Relaxed crystal structures

Ta18Al6C12O (P-62m), no spin, relaxed in r2SCAN:
{"group": "P-62m", "cell": {"a": 5.375, "c": 19.242}, "sites": [["Ta", "2e", 0, 0, 0.3848], ["Ta", "4h", "1/3", "2/3", 0.3845], ["Ta", "6i", 0.3318, 0, 0.2511], ["Ta", "6i", 0.6626, 0, 0.1188], ["Al", "3f", 0.3536, 0, 0], ["Al", "3g", 0.3336, 0, 0.5], ["C", "6i", 0.6665, 0, 0.3194], ["C", "2e", 0, 0, 0.1821], ["C", "4h", "1/3", "2/3", 0.1834], ["O", "1a", 0, 0, 0]]}

Ta18Al6C13 (P-62m), no spin, relaxed in r2SCAN:
{"group": "P-62m", "cell": {"a": 5.387, "c": 19.128}, "sites": [["Ta", "2e", 0, 0, 0.1094], ["Ta", "4h", "1/3", "2/3", 0.1195], ["Ta", "6i", 0.3305, 0, 0.2507], ["Ta", "6i", 0.6666, 0, 0.3842], ["Al", "3f", 0.3711, 0, 0], ["Al", "3g", 0.3317, 0, 0.5], ["C", "6i", 0.6667, 0, 0.1825], ["C", "2e", 0, 0, 0.3196], ["C", "4h", "1/3", "2/3", 0.3188], ["C", "1a", 0, 0, 0]]}

Ta3AlC2 (P63/mmc), relaxed in LDA:
{"group": "P6_3/mmc", "cell": {"a": 3.057, "c": 18.971}, "sites": [["Ta", "2a", 0, 0, 0], ["Ta", "4f", "1/3", "2/3", 0.1341], ["Al", "2b", 0, 0, 0.25], ["C", "4f", "1/3", "2/3", 0.5685]]}
